Relaxed structures from a DFT study of Ta on Al's site in In3AlAs4 (P-43m)

They can include metastable forms and reference structures, such as a clean host or a free molecule. Learned potentials proposed many of the starting structures, and made any amorphous part.

A periodic cell (Al5As24In18Ta, charge +2), relaxed in r2SCAN+rVV10:
48
Lattice="-5.9727 -5.9727 5.9727 -5.9727 5.9727 5.9727 -5.9727 0 -11.9455" pbc="T T T"
In -8.989 0.043 -8.925
As -10.513 -1.439 -7.4
As -7.39 1.427 -7.402
In -8.916 -2.958 -6
Al -5.976 -0.005 -5.957
In -8.932 2.96 -5.935
As -10.514 -4.528 -4.53
As -7.396 -1.432 -4.526
As -10.516 1.423 -4.547
As -4.559 1.445 -4.545
As -13.365 4.545 -4.547
In -8.951 0.006 -2.985
In -3.037 -0.025 -3.02
In -11.892 2.963 -2.952
In -5.991 2.987 -2.991
In -11.973 -2.941 -2.947
As -10.491 -1.424 -1.425
As -4.555 -1.419 -1.419
As -13.374 1.423 -1.429
As -7.408 1.436 -1.435
As -10.512 4.558 -1.421
In -8.962 -3.004 -0.001
Al -11.923 0.004 -0.002
Al -5.999 0.002 0.001
In -8.958 2.98 -0.001
As -13.369 -1.416 1.416
As -7.429 -1.428 1.424
As -10.508 1.434 1.432
As -4.552 1.424 1.426
As -7.411 4.561 1.423
In -5.946 -2.943 2.944
In -14.89 -0.027 3.02
In -8.966 0.002 2.985
In -11.934 2.982 2.985
In -6.031 2.966 2.95
As -7.405 -4.531 4.53
As -10.527 -1.43 4.525
As -13.365 1.443 4.544
As -7.401 1.423 4.543
As -4.556 4.553 4.544
In -8.989 2.957 5.93
Ta -5.976 -5.958 5.976
In -9.006 -2.958 5.995
Al -11.945 -0.003 5.959
Al -5.969 0.002 5.968
As -7.399 -1.437 7.388
As -10.527 1.423 7.407
In -8.92 0.036 8.917

A periodic cell (Al5As24In18Ta, atomic moments summing to 1.3 μB), relaxed in r2SCAN+rVV10:
48
Lattice="-5.9727 -5.9727 5.9727 -5.9727 5.9727 5.9727 -5.9727 0 -11.9455" pbc="T T T"
As -7.386 1.425 -7.417
In -8.938 -2.96 -5.976
Al -5.965 0.001 -5.982
In -8.939 2.961 -5.976
As -4.55 1.441 -4.557
As -10.482 -4.503 -4.507
As -7.389 -1.414 -4.541
As -10.514 1.429 -4.542
In -11.94 -2.952 -2.968
In -5.971 -2.982 -2.988
In -8.957 0.003 -2.989
In -3.01 -0.001 -3.01
In -11.94 2.966 -2.966
As -10.51 -1.407 -1.414
As -4.543 -1.43 -1.433
As -13.38 1.423 -1.417
As -7.4 1.435 -1.438
As -10.508 4.543 -1.43
In -8.96 -2.983 -0.004
Al -11.95 0.005 0.016
Al -5.972 0.005 -0.015
Ta -0.005 0.004 0.002
In -8.96 2.98 -0.002
As -13.376 -1.432 1.432
As -7.41 -1.41 1.411
As -10.517 1.434 1.436
As -4.54 1.423 1.416
As -7.412 4.54 1.427
In -11.946 -2.981 2.983
In -5.978 -2.953 2.964
In -14.91 0 3.005
In -8.961 0.002 2.986
In -3.009 0.005 3.006
In -5.978 2.969 2.964
As -7.439 -4.503 4.503
As -10.531 -1.411 4.539
As -7.404 1.43 4.539
As -4.509 4.509 4.509
As -4.553 -1.426 4.553
As -13.369 1.44 4.552
In -8.983 -2.962 5.969
Al -11.957 0.001 5.981
Al -5.975 0.009 5.973
In -8.983 2.959 5.972
As -7.396 -1.427 7.391
As -10.534 1.423 7.416
As -7.444 4.501 7.439
In -8.937 0.005 8.938

A periodic cell (Al5As24In18Ta, charge -2), relaxed in r2SCAN+rVV10:
48
Lattice="-5.9727 -5.9727 5.9727 -5.9727 5.9727 5.9727 -5.9727 0 -11.9455" pbc="T T T"
As -7.304 1.366 -7.496
As -10.559 -1.497 -7.354
As -10.568 4.042 -7.345
Al -5.878 0.027 -6.022
In -8.817 -2.93 -5.92
In -8.811 2.765 -5.916
As -10.443 -4.515 -4.58
As -7.334 -1.287 -4.53
As -10.532 1.368 -4.52
In -12.004 -2.914 -3.133
In -11.978 3.044 -3.065
In -5.948 -2.938 -3.047
In -2.982 0.013 -2.987
In -8.984 0.008 -2.931
In -15.728 0.573 -2.18
As -4.498 -1.462 -1.455
As -13.32 1.456 -1.468
As -7.361 1.462 -1.478
As -10.465 4.527 -1.464
As -10.529 -1.471 -1.439
Ta -17.668 -0.045 -0.245
Al -5.917 0.021 -0.086
In -8.9 -2.954 -0.039
Al -11.929 0.02 -0.05
In -8.902 3.009 -0.021
As -7.422 -1.302 1.347
As -4.455 1.373 1.34
As -10.449 -4.506 1.395
As -13.363 -1.419 1.382
As -1.361 -1.262 1.362
As -10.508 1.457 1.381
As -7.363 4.564 1.428
In -6.018 -2.924 2.843
In -6.034 2.775 2.846
In -11.916 -2.953 2.932
In -3.037 -0.088 3.038
In -14.907 0.019 2.976
In -9.023 0.009 2.985
As -7.351 -4.516 4.463
As -10.513 -1.461 4.549
As -7.431 1.353 4.549
As -13.321 1.454 4.502
In -8.819 -2.921 6.013
Al -6.049 -0.105 6.045
Al -11.904 0.022 5.955
In -8.867 3.018 6.021
As -10.476 1.442 7.358
As -7.621 -1.211 7.606

A periodic cell (Al5As24In18Ta, charge -2, atomic moments summing to 1.3 μB), relaxed in r2SCAN+rVV10:
48
Lattice="-5.9727 -5.9727 5.9727 -5.9727 5.9727 5.9727 -5.9727 0 -11.9455" pbc="T T T"
As -7.285 1.362 -7.488
As -10.414 4.058 -7.486
As -10.547 -1.479 -7.369
Al -5.884 0 -6.008
In -8.844 -2.928 -5.916
Al -12.011 -0.105 -5.905
In -8.8 2.784 -5.928
As -10.513 -4.485 -4.606
As -4.489 1.456 -4.569
As -7.339 -1.316 -4.509
As -10.508 1.372 -4.532
In -12.014 -2.889 -3.127
In -11.94 3.011 -3.046
In -8.984 0.002 -2.927
In -2.958 0.073 -2.941
As -4.494 -1.459 -1.46
As -7.362 1.454 -1.467
As -10.458 4.529 -1.463
As -10.536 -1.469 -1.429
As -13.322 1.463 -1.445
Ta -17.671 -0.14 -0.243
Al -5.92 0.002 -0.078
In -8.915 -2.963 -0.034
Al -11.934 0.012 -0.03
In -8.902 3.007 -0.015
As -4.456 1.381 1.319
As -13.384 -1.406 1.4
As -1.4 -1.354 1.393
As -7.431 -1.319 1.355
As -10.503 1.451 1.389
As -7.388 4.57 1.448
In -6.014 2.803 2.838
In -11.929 -2.953 2.933
In -6.021 -2.92 2.863
In -14.958 0.075 2.944
In -11.916 3.014 2.945
In -9.017 0.003 2.992
In -3.034 -0.049 3.028
As -7.322 -4.483 4.522
As -13.342 1.444 4.506
As -7.405 1.356 4.526
As -10.524 -1.458 4.551
In -8.816 -2.888 6.015
Al -11.932 0.007 5.956
In -8.883 2.98 5.976
As -10.507 1.454 7.345
As -7.62 -1.183 7.608
In -9.725 0.574 9.719

A periodic cell (Al5As24In18Ta, charge -2, atomic moments summing to 2.2 μB), relaxed in r2SCAN+rVV10:
48
Lattice="-5.9727 -5.9727 5.9727 -5.9727 5.9727 5.9727 -5.9727 0 -11.9455" pbc="T T T"
As -7.407 1.408 -7.44
Al -5.967 0.016 -6.013
In -8.936 2.99 -6.014
In -8.955 -3.004 -5.94
As -13.332 -1.474 -4.577
As -7.388 -1.391 -4.558
As -10.524 1.461 -4.557
As -4.563 1.465 -4.595
As -10.477 -4.574 -4.514
In -11.896 -3.003 -2.983
In -5.986 -2.958 -2.982
In -14.879 -0.061 -3.011
In -8.965 0.034 -3.011
In -3.016 0.021 -3.034
In -11.984 2.977 -2.96
As -10.516 -1.38 -1.424
As -4.541 -1.419 -1.438
As -13.387 1.396 -1.406
As -7.391 1.444 -1.447
As -10.505 4.536 -1.437
In -8.959 -2.928 0.002
Al -11.956 0.003 0.025
Al -5.968 0.013 -0.023
In -8.966 2.974 -0.005
As -13.378 -1.429 1.437
As -7.4 -1.375 1.422
As -10.533 1.442 1.446
As -4.534 1.407 1.41
As -7.413 4.528 1.426
As -1.483 -1.454 1.48
In -11.932 -2.964 2.979
In -6.008 -2.993 2.973
In -3.034 -0.051 3.009
In -14.891 0.029 3.025
In -8.951 0.036 3.003
In -5.939 2.984 2.969
As -7.445 -4.554 4.494
As -4.577 -1.469 4.574
As -10.533 -1.386 4.552
As -13.353 1.471 4.598
As -7.399 1.46 4.559
In -8.967 -2.993 5.935
Al -11.952 0.018 6.012
Al -5.974 -0.009 5.971
In -8.993 2.99 6.008
Ta -5.996 5.951 5.972
As -10.508 1.404 7.441
As -10.479 -1.433 10.48

A periodic cell (Al5As24In18Ta, charge -4), relaxed in r2SCAN+rVV10:
48
Lattice="-5.9727 -5.9727 5.9727 -5.9727 5.9727 5.9727 -5.9727 0 -11.9455" pbc="T T T"
As -7.153 -1.254 -10.536
In -8.884 -0.069 -8.969
As -7.41 1.333 -7.281
In -9.504 -3.471 -6.504
In -8.93 3.009 -6.021
Al -11.911 0.092 -5.94
Al -5.944 -0.044 -5.815
Ta -11.316 -5.294 -5.306
As -7.521 -1.552 -4.708
As -4.413 1.416 -4.49
As -10.448 1.473 -4.491
As -9.881 -3.813 -3.869
In -12.511 -3.465 -3.478
In -6.139 -2.976 -2.974
In -8.974 -0.163 -2.999
In -5.936 2.939 -2.991
In -11.979 2.985 -2.962
In -14.942 -0.043 -2.929
In -2.859 0.024 -2.842
As -10.724 -1.554 -1.582
As -4.568 -1.429 -1.411
As -13.296 1.372 -1.429
As -7.407 1.389 -1.444
As -10.529 4.468 -1.302
As -16.506 -1.229 -1.191
In -9.017 -3.013 -0.205
Al -11.826 -0.026 -0.005
Al -5.935 0.052 0.042
In -8.878 2.983 0.055
As -7.496 -1.405 1.325
As -13.254 -1.483 1.403
As -10.501 1.487 1.488
As -4.471 1.5 1.472
As -7.307 4.584 1.467
In -15.379 -0.44 2.549
In -6.124 -2.948 2.942
In -8.943 0.033 3.001
In -5.842 3.114 3.112
As -4.661 -1.322 4.437
As -13.491 1.244 4.421
As -10.559 -1.378 4.532
As -7.373 1.504 4.565
As -7.201 -4.561 4.718
In -8.945 -2.96 5.845
Al -11.939 0.132 5.976
In -8.858 3.133 6.062
As -7.492 -1.307 7.303
As -10.471 1.518 7.452

A periodic cell (Al5As24In18Ta, charge -4, atomic moments summing to 1.2 μB), relaxed in r2SCAN+rVV10:
48
Lattice="-5.9727 -5.9727 5.9727 -5.9727 5.9727 5.9727 -5.9727 0 -11.9455" pbc="T T T"
As -7.281 -1.277 -10.572
In -8.901 -0.049 -8.912
As -7.404 1.401 -7.271
In -9.57 -3.598 -6.482
Al -11.919 0.07 -5.961
In -8.988 3.026 -6.002
Al -5.985 -0.037 -5.832
Ta -11.523 -5.457 -5.525
As -7.569 -1.568 -4.738
As -10.461 1.44 -4.504
As -4.443 1.415 -4.505
As -9.971 -4.05 -3.905
In -12.57 -3.642 -3.604
In -6.108 -2.903 -3.036
In -8.976 -0.173 -2.987
In -11.97 3.017 -3.043
In -5.963 2.957 -3.022
In -14.823 -0.045 -2.917
In -2.878 0.022 -2.881
As -10.747 -1.554 -1.591
As -7.418 1.404 -1.462
As -4.571 -1.423 -1.428
As -13.267 1.454 -1.409
As -10.527 4.525 -1.383
As -16.498 -1.239 -1.287
In -9.076 -2.923 -0.133
Al -11.809 0.005 -0.018
Al -5.939 0.065 0.012
In -8.936 2.98 0.008
As -7.48 -1.368 1.332
As -13.312 -1.431 1.399
As -7.349 4.545 1.447
As -10.508 1.489 1.497
As -4.474 1.475 1.452
In -6.11 -2.929 2.936
In -8.929 0.05 3.01
In -14.791 -0.123 3.107
In -5.847 3.075 3.065
As -10.566 -1.374 4.512
As -4.639 -1.368 4.483
As -7.259 -4.547 4.644
As -13.298 1.442 4.646
As -7.373 1.505 4.564
In -8.956 -2.952 5.849
In -8.924 3.066 6.044
Al -11.865 0.063 6.07
As -7.433 -1.354 7.305
As -10.447 1.477 7.514

A periodic cell (Al5As24In18Ta, charge -3, atomic moments summing to 0.6 μB), relaxed in r2SCAN+rVV10:
48
Lattice="-5.9727 -5.9727 5.9727 -5.9727 5.9727 5.9727 -5.9727 0 -11.9455" pbc="T T T"
As -7.238 -1.248 -10.568
In -8.907 -0.038 -8.946
As -7.426 1.418 -7.318
In -9.527 -3.436 -6.428
Al -11.951 0.082 -5.964
In -9.014 3.009 -6.003
Al -5.997 -0.026 -5.874
Ta -11.402 -5.382 -5.401
As -7.572 -1.554 -4.748
As -10.48 1.432 -4.502
As -4.434 1.374 -4.512
As -9.874 -4.142 -3.86
In -12.458 -3.452 -3.535
In -6.099 -2.922 -3.058
In -8.98 -0.166 -2.998
In -5.943 2.912 -3.027
In -11.978 3.011 -3.039
In -14.896 -0.021 -2.902
In -2.844 0.025 -2.847
As -10.749 -1.564 -1.616
As -7.425 1.393 -1.462
As -4.575 -1.419 -1.439
As -13.308 1.457 -1.425
As -10.54 4.477 -1.354
As -16.536 -1.239 -1.254
In -9.086 -2.967 -0.154
Al -11.856 -0.01 -0.046
Al -5.954 0.048 0.014
In -8.924 2.96 0.036
As -7.505 -1.395 1.322
As -13.289 -1.497 1.376
As -4.491 1.48 1.448
As -7.343 4.559 1.445
As -10.517 1.45 1.474
In -6.122 -2.936 2.926
In -8.941 0.031 3.005
In -14.75 -0.274 3.144
In -5.867 3.084 3.063
As -4.674 -1.322 4.442
As -10.573 -1.394 4.5
As -13.302 1.412 4.611
As -7.39 1.511 4.552
As -7.216 -4.531 4.695
In -8.976 -2.965 5.838
In -8.906 3.103 6.035
Al -11.857 0.064 6.055
As -7.513 -1.313 7.291
As -10.45 1.507 7.492

A periodic cell (Al5As24In18Ta, charge -3, atomic moments summing to 1.8 μB), relaxed in r2SCAN+rVV10:
48
Lattice="-5.9727 -5.9727 5.9727 -5.9727 5.9727 5.9727 -5.9727 0 -11.9455" pbc="T T T"
In -8.88 -0.002 -8.98
As -7.405 1.458 -7.36
In -9.738 -3.706 -6.591
Al -11.918 0.032 -5.983
In -9.011 2.998 -5.969
Al -6.054 -0.029 -5.89
Ta -11.667 -5.685 -5.848
As -7.616 -1.579 -4.77
As -13.296 -1.504 -4.62
As -4.551 1.426 -4.551
As -10.538 1.451 -4.495
As -10.248 -4.435 -4.091
In -6.095 -2.848 -3.064
In -8.885 -0.05 -3.077
In -14.759 -0.08 -2.993
In -2.953 0.024 -2.987
In -12.004 3.049 -2.99
In -11.929 -2.932 -2.878
As -4.561 -1.416 -1.46
As -7.396 1.451 -1.472
As -16.447 -1.357 -1.435
As -10.504 -1.318 -1.381
As -13.315 1.444 -1.388
As -10.544 4.514 -1.34
In -9.001 -2.982 -0.03
Al -5.958 0.04 -0.046
In -8.974 2.936 0.027
Al -11.941 0.047 0.081
As -7.466 -1.337 1.349
As -1.341 -1.319 1.34
As -4.515 1.415 1.407
As -7.382 4.515 1.428
As -13.386 -1.419 1.471
As -10.536 1.464 1.532
In -6.047 -2.872 2.916
In -11.906 -2.952 2.982
In -8.927 0.053 3.037
In -5.885 3.003 3.003
In -14.791 -0.075 3.255
As -7.331 -4.533 4.489
As -4.557 -1.34 4.481
As -10.497 -1.391 4.573
As -7.386 1.499 4.585
As -13.239 1.491 4.66
In -8.939 -3.041 5.901
In -8.981 3.038 6.037
Al -11.873 0.031 6.083
As -10.452 1.435 7.51

A periodic cell (Al5As24In18Ta, charge -1, atomic moments summing to 1.8 μB), relaxed in r2SCAN+rVV10:
48
Lattice="-5.9727 -5.9727 5.9727 -5.9727 5.9727 5.9727 -5.9727 0 -11.9455" pbc="T T T"
As -10.537 -1.44 -7.374
As -7.375 1.415 -7.439
Al -5.95 0.015 -5.987
In -8.918 2.958 -6.002
In -8.944 -2.972 -5.949
Ta -11.966 5.858 -5.947
As -10.501 -4.553 -4.561
As -10.515 1.447 -4.552
As -4.535 1.457 -4.557
As -7.383 -1.387 -4.547
In -11.908 -2.984 -3.007
In -5.979 -2.96 -2.988
In -14.879 -0.01 -3.02
In -8.962 0.021 -2.994
In -3.002 0.025 -2.984
In -11.954 2.973 -2.962
As -16.407 -1.455 -1.486
As -10.519 -1.397 -1.424
As -4.551 -1.423 -1.423
As -13.38 1.425 -1.411
As -7.396 1.446 -1.444
As -10.499 4.549 -1.437
In -8.957 -2.947 -0.006
Al -11.946 0.012 0.013
Al -5.978 0.015 -0.011
In -8.961 2.985 -0.002
As -13.37 -1.43 1.422
As -7.401 -1.399 1.42
As -10.523 1.443 1.44
As -4.547 1.436 1.409
As -7.424 4.546 1.436
As -1.542 -1.493 1.514
In -11.937 -2.963 2.982
In -6 -2.981 2.997
In -14.916 0.019 2.979
In -8.957 0.018 2.988
In -3.045 0.005 3.014
In -5.96 2.989 2.972
As -10.533 -1.392 4.545
As -7.403 1.446 4.546
As -13.38 1.453 4.548
As -7.399 -4.557 4.551
In -8.966 -2.979 5.937
Al -11.971 0.01 5.985
Al -5.974 0 5.972
In -9.012 2.948 5.987
As -7.377 -1.447 7.368
As -10.545 1.407 7.436

A periodic cell (Al5As24In18Ta, charge +1, atomic moments summing to 0.7 μB), relaxed in r2SCAN+rVV10:
48
Lattice="-5.9727 -5.9727 5.9727 -5.9727 5.9727 5.9727 -5.9727 0 -11.9455" pbc="T T T"
As -7.38 1.423 -7.418
In -8.918 -2.953 -5.997
Al -5.962 0.003 -5.972
In -8.932 2.951 -5.96
As -10.497 -4.497 -4.527
As -7.388 -1.416 -4.542
As -10.505 1.415 -4.545
As -4.545 1.446 -4.546
As -13.374 4.495 -4.538
In -11.952 -2.941 -2.958
In -8.945 0.001 -2.984
In -3.016 -0.025 -3.015
In -11.909 2.952 -2.963
As -10.5 -1.412 -1.419
As -4.547 -1.43 -1.428
As -13.376 1.418 -1.427
As -7.399 1.441 -1.437
As -10.512 4.549 -1.431
In -8.958 -2.991 -0.006
Al -11.936 0.005 0.004
Al -5.981 0.005 -0.015
In -8.958 2.984 -0.006
As -13.37 -1.43 1.416
As -7.415 -1.414 1.408
As -10.514 1.439 1.426
As -4.539 1.42 1.411
As -7.405 4.548 1.42
In -5.96 -2.941 2.944
In -6.001 2.956 2.948
In -11.95 -2.98 2.984
In -14.901 -0.025 3.003
In -8.969 0 2.972
In -2.998 0.022 2.996
In -11.939 2.99 2.975
As -7.414 -4.498 4.513
As -10.527 -1.414 4.531
As -4.537 -1.429 4.537
As -13.37 1.444 4.535
As -7.405 1.417 4.529
As -4.544 4.504 4.529
In -8.983 2.948 5.943
Ta -5.975 -5.958 5.971
In -8.994 -2.955 5.98
Al -11.953 0.003 5.963
Al -5.968 0.006 5.964
As -7.398 -1.429 7.39
As -10.531 1.42 7.408
In -8.936 0.018 8.93

A periodic cell (Al11As48In36Ta, charge +2), relaxed in r2SCAN+rVV10:
96
Lattice="5.9727 11.9455 5.9727 5.9727 5.9727 -11.9455 -5.9727 11.9455 -5.9727" pbc="T T T"
In 0.04 14.894 -14.889
As 1.425 16.497 -13.36
In 2.943 9.008 -11.904
Al 0.004 11.954 -11.938
In 2.996 14.933 -11.933
Al 0.002 17.923 -11.927
In 2.982 20.901 -11.933
As 4.548 10.534 -10.519
As 1.427 13.381 -10.515
As -1.428 16.496 -10.51
As 4.541 16.501 -10.512
As 1.426 19.35 -10.51
As 4.542 22.462 -10.518
In -2.943 11.992 -9.001
In 2.983 11.964 -8.95
In 0.01 14.948 -8.959
In 5.96 14.931 -8.967
In 2.979 17.921 -8.956
In 5.955 20.901 -8.958
In 2.983 23.881 -8.965
In 2.944 6.019 -8.915
In 0.004 8.974 -8.95
In 5.935 9.007 -8.914
As 4.548 7.403 -7.388
As 1.434 10.523 -7.4
As 7.417 10.526 -7.392
As -1.416 13.375 -7.397
As 4.546 13.382 -7.399
As 1.429 16.497 -7.394
As 7.387 16.498 -7.399
As 4.536 19.348 -7.401
As 1.423 22.464 -7.407
As 7.389 22.47 -7.416
As 4.529 25.312 -7.398
In 2.996 3.001 -5.969
Al 0.006 5.981 -5.969
In 2.986 8.975 -5.961
Al 5.966 11.948 -5.977
Al 0.018 11.95 -5.97
In 2.983 14.934 -5.976
In 8.915 14.893 -6.015
In -2.943 14.979 -6.01
Al -0.005 17.921 -5.978
Al 5.952 17.92 -5.974
In 2.976 20.907 -5.988
In -2.944 8.921 -5.932
As 4.545 22.449 -4.556
As 1.429 7.408 -4.545
As -1.416 10.525 -4.547
As 4.551 10.524 -4.544
As -4.54 13.381 -4.54
As 1.434 13.377 -4.545
As 7.394 13.37 -4.534
As -1.42 16.499 -4.527
As 4.538 16.492 -4.55
As 10.509 16.488 -4.539
As 1.437 19.343 -4.55
As 7.387 19.346 -4.55
In 0.041 3.035 -3.029
In -2.976 5.981 -2.977
In 2.995 5.991 -2.989
In 0.011 8.961 -2.977
In 5.969 8.961 -2.989
In 2.988 11.948 -2.994
In 0.012 14.929 -2.99
In 5.957 14.934 -2.996
In 2.981 17.908 -2.99
In -0.044 20.867 -3.031
In -2.942 11.91 -2.941
As 1.426 4.561 -1.424
As -1.427 7.411 -1.426
As 4.546 7.41 -1.426
As 1.432 10.528 -1.431
As -1.42 13.393 -1.419
As 4.543 13.375 -1.437
As 1.428 16.488 -1.43
As 7.39 16.477 -1.427
As -1.425 19.337 -1.425
As 4.547 19.34 -1.444
As 1.434 22.461 -1.436
Ta -0.002 0.004 -0.002
Al 0.001 5.992 0.002
In 2.977 8.958 -0.013
Al -0.002 11.937 -0.001
Al 5.971 11.947 -0.021
In 2.987 14.928 -0.017
Al -0.001 17.898 -0.001
As 1.427 7.413 1.428
As 4.546 10.526 1.413
As 1.417 13.393 1.419
As 7.395 13.373 1.414
As 4.529 16.497 1.416
As 1.423 19.335 1.424
In 2.938 11.908 2.938
In 2.976 5.98 2.977
As 4.536 13.382 4.537

A periodic cell (Al11As48In36Ta, atomic moments summing to 1.3 μB), relaxed in r2SCAN+rVV10:
96
Lattice="5.9727 11.9455 5.9727 5.9727 5.9727 -11.9455 -5.9727 11.9455 -5.9727" pbc="T T T"
As 1.459 19.379 -16.457
In 0 14.911 -14.91
As 1.429 16.489 -13.369
In 2.967 8.978 -11.944
Al 0.002 11.945 -11.943
In -2.987 14.93 -11.938
In 2.986 14.93 -11.945
Al 0 17.917 -11.945
In 2.985 20.906 -11.941
As 4.544 10.519 -10.516
As 1.428 13.372 -10.518
As -1.428 16.491 -10.517
As 4.546 16.487 -10.518
As 1.427 19.346 -10.517
As 7.391 19.352 -10.525
As 4.543 22.466 -10.516
As 7.399 25.318 -10.517
In 0.007 8.958 -8.959
In -2.966 11.945 -8.977
In 2.986 11.946 -8.959
In 0 14.93 -8.962
In 5.971 14.928 -8.958
In 2.987 17.916 -8.963
In 5.968 20.905 -8.959
In 2.983 23.886 -8.955
In 2.967 5.972 -8.938
In 5.971 8.979 -8.937
As 4.543 7.402 -7.397
As 1.429 10.518 -7.4
As 7.404 10.53 -7.387
As -1.425 13.375 -7.401
As 4.542 13.372 -7.399
As 1.429 16.486 -7.406
As 7.397 16.487 -7.402
As 4.545 19.342 -7.405
As 1.424 22.458 -7.398
As 7.392 22.473 -7.409
As 4.537 25.308 -7.388
Al 0 5.972 -5.969
In -2.965 8.938 -5.971
In 2.982 8.956 -5.971
Al 0 11.945 -5.972
Al 5.963 11.944 -5.965
In 2.985 14.93 -5.974
In 8.936 14.908 -5.972
In -2.965 14.951 -5.973
Al 0.007 17.917 -5.982
Al 5.973 17.916 -5.974
In 2.991 20.905 -5.978
As 1.439 19.336 -4.558
As 4.557 22.454 -4.552
As 1.426 7.399 -4.542
As -1.425 10.517 -4.543
As 4.538 10.514 -4.543
As 1.427 13.374 -4.544
As 7.385 13.364 -4.531
As -1.415 16.503 -4.541
As 4.546 16.487 -4.548
As 10.484 16.455 -4.512
As 7.4 19.343 -4.545
In 0 3.006 -3.004
In -2.987 5.979 -2.986
In 2.986 5.973 -2.987
In -0.001 8.958 -2.985
In 5.97 8.958 -2.988
In -2.968 11.944 -2.967
In 2.981 11.943 -2.986
In 0.004 14.934 -2.987
In 5.965 14.933 -2.98
In 2.99 17.914 -2.989
In -0.001 20.882 -3.008
As 1.46 22.427 -1.46
As 1.429 4.546 -1.427
As -1.427 7.401 -1.426
As 4.545 7.399 -1.43
As 1.427 10.514 -1.426
As -1.419 13.38 -1.418
As 4.54 13.369 -1.427
As 1.429 16.493 -1.428
As 7.391 16.482 -1.414
As -1.429 19.345 -1.428
As 4.557 19.336 -1.435
Ta -0.001 0.001 0
Al 0.001 5.971 0.002
In 2.987 8.955 -0.001
Al 0 11.941 0.001
Al 5.971 11.943 0.001
In 2.985 14.931 -0.004
Al 0 17.917 0
As 1.427 7.401 1.429
As 4.543 10.514 1.425
As 7.399 13.371 1.43
As 4.535 16.501 1.42
In 2.986 5.976 2.987
In 2.967 11.942 2.968
As 4.512 13.405 4.513

A periodic cell (Al11As48In36Ta, charge +1, atomic moments summing to 0.7 μB), relaxed in r2SCAN+rVV10:
96
Lattice="5.9727 11.9455 5.9727 5.9727 5.9727 -11.9455 -5.9727 11.9455 -5.9727" pbc="T T T"
As 1.427 19.367 -16.454
In 0.022 14.89 -14.893
In 3.014 17.898 -14.902
As 1.43 16.487 -13.364
As 4.55 19.357 -13.364
In 2.967 8.982 -11.926
Al 0.007 11.938 -11.937
In -2.976 14.933 -11.941
In 2.994 14.929 -11.938
Al 0.003 17.916 -11.938
In 2.984 20.903 -11.936
As 4.544 10.527 -10.518
As 1.427 13.375 -10.517
As 7.398 13.377 -10.517
As -1.426 16.491 -10.515
As 4.546 16.491 -10.512
As 1.426 19.346 -10.515
As 4.546 22.459 -10.516
In 0.006 8.961 -8.958
In 8.948 11.947 -8.961
In -2.957 11.967 -8.989
In 2.983 11.954 -8.955
In 0.001 14.933 -8.96
In 5.97 14.93 -8.959
In 2.982 17.917 -8.96
In 5.967 20.898 -8.959
In 2.987 23.879 -8.958
In 2.96 5.995 -8.929
In 5.952 8.998 -8.92
As 4.545 7.401 -7.391
As 1.43 10.517 -7.402
As 7.408 10.53 -7.382
As -1.426 13.37 -7.396
As 4.545 13.376 -7.4
As 1.428 16.485 -7.404
As 7.4 16.492 -7.395
As 4.543 19.342 -7.403
As 1.424 22.459 -7.403
As 7.4 22.463 -7.413
As 4.539 25.297 -7.387
Al 0.005 5.981 -5.974
In -2.963 8.932 -5.954
In 2.984 8.965 -5.967
Al 0.009 11.944 -5.972
Al 5.968 11.951 -5.967
In 2.984 14.929 -5.976
In 8.938 14.905 -5.993
In -2.964 14.955 -5.991
Al -0.005 17.909 -5.985
Al 5.964 17.915 -5.974
In 2.981 20.899 -5.985
As -1.427 10.52 -4.551
As 1.434 19.327 -4.563
As 7.4 19.341 -4.551
As 4.548 22.444 -4.553
As 1.428 7.404 -4.543
As 4.546 10.519 -4.544
As 1.43 13.373 -4.546
As 7.4 13.371 -4.532
As -1.427 16.494 -4.535
As 4.544 16.486 -4.549
As 10.518 16.467 -4.508
In 0.023 3.024 -3.023
In -2.975 5.974 -2.985
In 2.993 5.982 -2.989
In 0 8.959 -2.985
In 5.97 8.958 -2.989
In 2.986 11.946 -2.99
In 0.003 14.927 -2.99
In 5.966 14.933 -2.987
In 2.982 17.906 -2.993
In -0.022 20.863 -3.028
As 1.429 22.437 -1.468
As 1.431 4.554 -1.428
As -1.426 7.403 -1.427
As 4.545 7.405 -1.428
As 1.427 10.519 -1.433
As 4.545 13.371 -1.432
As 1.427 16.485 -1.431
As 7.396 16.478 -1.42
As -1.428 19.335 -1.427
As 4.545 19.34 -1.444
Al 0.001 5.978 0.001
In 2.978 8.956 -0.009
Al -0.001 11.935 -0.001
Al 5.972 11.942 -0.009
In 2.989 14.929 -0.012
Al 0.001 17.904 -0.001
Ta 0.002 23.888 -0.002
As 4.543 10.515 1.417
As 1.422 13.383 1.417
As 7.4 13.371 1.419
As 4.539 16.5 1.409
As 1.429 19.334 1.426
In 2.958 11.923 2.954
As 4.546 13.392 4.508

A periodic cell (Al5As24In18Ta, charge +2), relaxed in HSE06:
48
Lattice="-5.9727 -5.9727 5.9727 -5.9727 5.9727 5.9727 -5.9727 0 -11.9455" pbc="T T T"
As -10.514 -1.436 -7.399
As -7.396 1.431 -7.402
In -8.911 -2.951 -6.008
Al -5.974 0 -5.956
In -8.928 2.957 -5.922
As -10.505 -4.524 -4.526
As -7.397 -1.431 -4.529
As -10.51 1.419 -4.542
As -4.552 1.448 -4.543
As -13.374 4.536 -4.539
In -8.947 0 -2.982
In -3.039 -0.041 -3.027
In -5.984 2.986 -2.985
In -11.98 -2.938 -2.944
In -11.879 2.959 -2.95
As -10.494 -1.426 -1.428
As -4.558 -1.422 -1.422
As -13.37 1.428 -1.432
As -7.408 1.439 -1.435
As -10.512 4.556 -1.417
In -8.961 -3 -0.002
Al -11.923 0.004 -0.001
Al -5.999 0.003 0
In -8.96 2.977 -0.002
As -13.363 -1.421 1.421
As -7.426 -1.43 1.427
As -10.51 1.437 1.432
As -4.553 1.428 1.429
As -7.41 4.556 1.417
In -5.939 -2.94 2.942
In -6.039 2.962 2.946
In -14.884 -0.042 3.026
In -8.972 -0.002 2.979
In -3.022 0.047 3.022
In -11.936 2.982 2.981
As -7.415 -4.526 4.524
As -10.525 -1.427 4.528
As -13.369 1.447 4.54
As -7.406 1.419 4.537
As -4.55 4.545 4.54
In -8.992 2.954 5.917
Ta -5.976 -5.957 5.975
In -9.012 -2.951 6.003
Al -11.948 0.001 5.958
Al -5.971 0.006 5.97
As -7.403 -1.434 7.393
As -10.522 1.428 7.404
In -8.919 0.045 8.916
